Relaxed surfaces of CW2Pt2 (R-3m)

Miller indices refer to the conventional cell with roughly a = 3.0 Å, c = 27.1 Å. A slab's termination, or an adsorbate's site, needn't be the most stable one. Unless it was free, the lattice is the bulk crystal's, which may come from another functional.

A (0001) slab (1 C, 2 Pt and 2 W atoms), relaxed in r2SCAN:
5
Lattice="2.885 0 0 -1.4425 2.4985 0 0 0 21.7103" pbc="T T F"
Pt 0 0 7.403
W 0 1.666 9.529
C 0 0 10.855
W 1.443 0.833 12.181
Pt 0 0 14.307

A (0001) slab with F added as an adsorbate (7 C, 1 F, 14 Pt and 14 W atoms), relaxed in r2SCAN with the first 21 atoms held:
36
Lattice="-1.4425 7.4955 0 -7.2126 2.4985 0 0 0 21.7103" pbc="T T F"
Pt 0 0 6.153
Pt -4.328 2.499 6.153
Pt -1.443 2.499 6.153
Pt -5.77 4.997 6.153
Pt -2.885 4.997 6.153
Pt -7.213 7.496 6.153
Pt -4.328 7.496 6.153
W -2.885 1.666 8.279
W -7.213 4.164 8.279
W -4.328 4.164 8.279
W -1.443 4.164 8.279
W -5.77 6.663 8.279
W -2.885 6.663 8.279
W -7.213 9.161 8.279
C 0 0 9.605
C -4.328 2.499 9.605
C -1.443 2.499 9.605
C -5.77 4.997 9.605
C -2.885 4.997 9.605
C -7.213 7.496 9.605
C -4.328 7.496 9.605
W -1.437 0.832 10.94
W -5.755 3.325 10.945
W -2.898 3.322 10.945
W -4.329 5.835 10.94
W -1.446 5.826 10.94
W -5.772 8.344 10.945
W -7.212 5.83 10.956
Pt -0.012 0.007 13.057
Pt -4.325 2.497 13.065
Pt -1.428 2.492 13.055
Pt -5.771 5.012 13.056
Pt -2.874 5.006 13.057
Pt -7.227 7.487 13.055
Pt -4.327 7.48 13.057
F -4.314 2.491 15.061

A (0001) slab with F added as an adsorbate (7 C, 1 F, 14 Pt and 14 W atoms), relaxed in r2SCAN with the first 21 atoms held:
36
Lattice="-1.4425 7.4955 0 -7.2126 2.4985 0 0 0 21.7103" pbc="T T F"
Pt 0 0 6.153
Pt -4.328 2.499 6.153
Pt -1.443 2.499 6.153
Pt -5.77 4.997 6.153
Pt -2.885 4.997 6.153
Pt -7.213 7.496 6.153
Pt -4.328 7.496 6.153
W -2.885 1.666 8.279
W -7.213 4.164 8.279
W -4.328 4.164 8.279
W -1.443 4.164 8.279
W -5.77 6.663 8.279
W -2.885 6.663 8.279
W -7.213 9.161 8.279
C 0 0 9.605
C -4.328 2.499 9.605
C -1.443 2.499 9.605
C -5.77 4.997 9.605
C -2.885 4.997 9.605
C -7.213 7.496 9.605
C -4.328 7.496 9.605
W -1.437 0.828 10.927
W -2.884 3.339 10.927
W -1.443 5.83 10.936
W -5.777 8.326 10.927
W -5.756 3.33 10.968
W -7.22 5.818 10.968
W -4.334 5.842 10.968
Pt -4.321 2.505 13.037
Pt -1.44 2.49 13.037
Pt -4.336 7.498 13.037
Pt -5.77 4.997 13.08
Pt -2.881 5.006 13.058
Pt -7.222 7.494 13.058
Pt -8.649 9.987 13.058
F -2.885 1.666 14.762

A (0001) slab with F added as an adsorbate (7 C, 1 F, 14 Pt and 14 W atoms), relaxed in r2SCAN with the first 21 atoms held:
36
Lattice="-1.4425 7.4955 0 -7.2126 2.4985 0 0 0 21.7103" pbc="T T F"
Pt 0 0 6.153
Pt -4.328 2.499 6.153
Pt -1.443 2.499 6.153
Pt -5.77 4.997 6.153
Pt -2.885 4.997 6.153
Pt -7.213 7.496 6.153
Pt -4.328 7.496 6.153
W -2.885 1.666 8.279
W -7.213 4.164 8.279
W -4.328 4.164 8.279
W -1.443 4.164 8.279
W -5.77 6.663 8.279
W -2.885 6.663 8.279
W -7.213 9.161 8.279
C 0 0 9.605
C -4.328 2.499 9.605
C -1.443 2.499 9.605
C -5.77 4.997 9.605
C -2.885 4.997 9.605
C -7.213 7.496 9.605
C -4.328 7.496 9.605
W -1.443 0.833 10.91
W -7.221 5.832 10.949
W -1.437 5.836 10.949
W -5.767 8.32 10.949
W -5.767 3.321 10.955
W -2.878 3.339 10.955
W -4.338 5.832 10.955
Pt -0.019 0.007 13.041
Pt -1.439 2.478 13.041
Pt -4.311 7.509 13.041
Pt -4.326 2.5 13.057
Pt -5.769 4.995 13.057
Pt -2.887 4.997 13.057
Pt -7.213 7.496 13.074
F -1.443 0.833 14.802
